Relaxed structures: Zn0.3125Cd0.6875Se/Hg0.4375Zn0.25Mg0.3125S0.3125Se0.6875 on InP(001)

Each layer is strained to the substrate's lattice, and an alloy is one quasirandom cell.

Bulk Hg0.4375Zn0.25Mg0.3125S0.3125Se0.6875, strained in its (001) plane (7 Hg, 5 Mg, 5 S, 11 Se and 4 Zn atoms), relaxed in r2SCAN+rVV10:
32
Lattice="8.3226 0 0 0 8.3226 0 0 0 11.6959" pbc="T T T"
Hg 4.25 4.265 0.66
Mg 4.226 8.211 0.697
Hg 8.25 4.218 0.78
Mg 8.267 8.287 0.801
Se 2.103 8.21 2.138
Se 6.226 0.008 2.335
Se 2.123 4.192 2.257
Se 6.205 4.161 2.467
Mg 2.073 6.235 3.747
Zn 6.264 6.282 3.724
Hg 2.087 2.016 3.779
Zn 6.181 2.046 3.768
S 4.297 1.988 5.144
Se 4.237 6.375 5.072
Se 8.16 2.113 5.249
Se 8.253 6.203 5.154
Hg 4.267 4.159 6.497
Zn 8.182 4.2 6.574
Mg 4.217 0.06 6.655
Mg 8.273 8.273 6.672
S 2.092 8.313 7.849
Se 1.966 4.175 7.861
S 6.345 4.306 8.032
S 6.233 8.178 8.021
Hg 6.271 2.091 9.321
Hg 2.059 2.035 9.399
Zn 6.209 6.256 9.375
Hg 2.133 6.286 9.47
S 4.335 6.312 10.807
Se 8.177 6.321 10.86
Se 4.19 2.016 10.958
Se 8.3 2.019 11.012

A superlattice of the two layers (15 Cd, 10 Hg, 8 Mg, 6 S, 42 Se and 15 Zn atoms), relaxed in r2SCAN:
96
Lattice="8.3226 0 0 0 8.3226 0 0 0 35.7888" pbc="T T T"
Zn 4.246 0.065 0.708
Cd 4.23 4.071 0.674
Zn 8.238 4.133 0.726
Zn 8.261 0.017 0.758
Se 2.102 0.021 1.971
Se 1.977 4.143 2.042
Se 6.239 0.094 2.19
Se 6.333 4.051 2.263
Cd 2.071 2.06 3.645
Cd 2.075 6.266 3.593
Zn 6.266 2.052 3.687
Cd 6.241 6.255 3.729
Se 4.259 2.078 5.126
Se 8.234 2.062 5.153
Se 0.049 6.231 5.274
Se 4.107 6.235 5.272
Cd 0.019 0.028 6.818
Cd 4.128 0.047 6.82
Cd 0.025 4.104 6.829
Cd 4.133 4.104 6.829
Se 6.242 4.162 8.401
Se 6.243 8.322 8.378
Se 2.063 0.109 8.481
Se 2.077 4.033 8.506
Zn 2.053 2.056 9.98
Cd 6.273 2.069 9.992
Cd 2.051 6.244 9.981
Cd 6.273 6.254 9.989
Se 4.051 1.982 11.409
Se 0.112 2.092 11.512
Se 4.168 6.341 11.552
Se 8.316 6.232 11.652
Zn 0.02 0.043 12.916
Zn 4.151 0.046 12.914
Zn 0.02 4.121 12.955
Cd 4.16 4.114 12.955
Se 2.085 0.014 14.26
Se 6.246 0.14 14.263
Se 6.359 4.04 14.416
Se 1.975 4.162 14.413
Zn 6.27 2.045 15.846
Cd 6.268 6.293 15.794
Cd 2.047 6.298 15.936
Cd 2.07 2.04 15.952
Se 4.313 1.999 17.344
Se 8.182 1.992 17.382
Se 4.203 6.347 17.444
Se 8.269 6.333 17.509
Hg 4.256 4.149 18.914
Mg 4.232 0.048 19.017
Mg 8.269 0.05 19.028
Hg 8.239 4.119 18.978
Se 2.085 8.297 20.401
Se 2.1 4.147 20.487
Se 6.255 0.041 20.606
Se 6.222 4.14 20.716
Mg 2.046 6.243 21.914
Zn 6.264 6.28 21.958
Hg 2.065 2.04 22.112
Zn 6.2 2.056 22.06
Se 4.206 6.376 23.277
S 4.304 1.994 23.428
Se 8.261 6.227 23.394
Se 8.151 2.134 23.569
Hg 4.256 4.188 24.744
Mg 4.214 0.036 24.896
Zn 8.183 4.248 24.853
Mg 8.281 8.277 24.953
Se 1.968 4.186 26.14
S 2.103 8.311 26.123
S 6.333 4.323 26.298
S 6.227 8.181 26.284
Hg 6.267 2.102 27.593
Hg 2.061 2.036 27.673
Zn 6.206 6.263 27.65
Hg 2.132 6.289 27.757
S 4.336 6.307 29.091
Se 8.173 6.319 29.142
Se 4.19 2.024 29.248
Se 8.299 2.032 29.294
Hg 4.25 4.27 30.661
Mg 4.25 8.205 30.658
Hg 8.256 4.226 30.78
Mg 8.276 8.29 30.763
Se 2.118 8.171 32.077
Se 2.124 4.237 32.274
Se 6.237 8.288 32.297
Se 6.206 4.147 32.477
Hg 2.111 1.985 33.673
Zn 6.176 1.99 33.728
Zn 6.254 6.275 33.739
Mg 2.061 6.285 33.778
S 4.282 1.926 35.089
Se 4.24 6.353 35.123
Se 8.197 2.055 35.151
Se 8.231 6.249 35.202
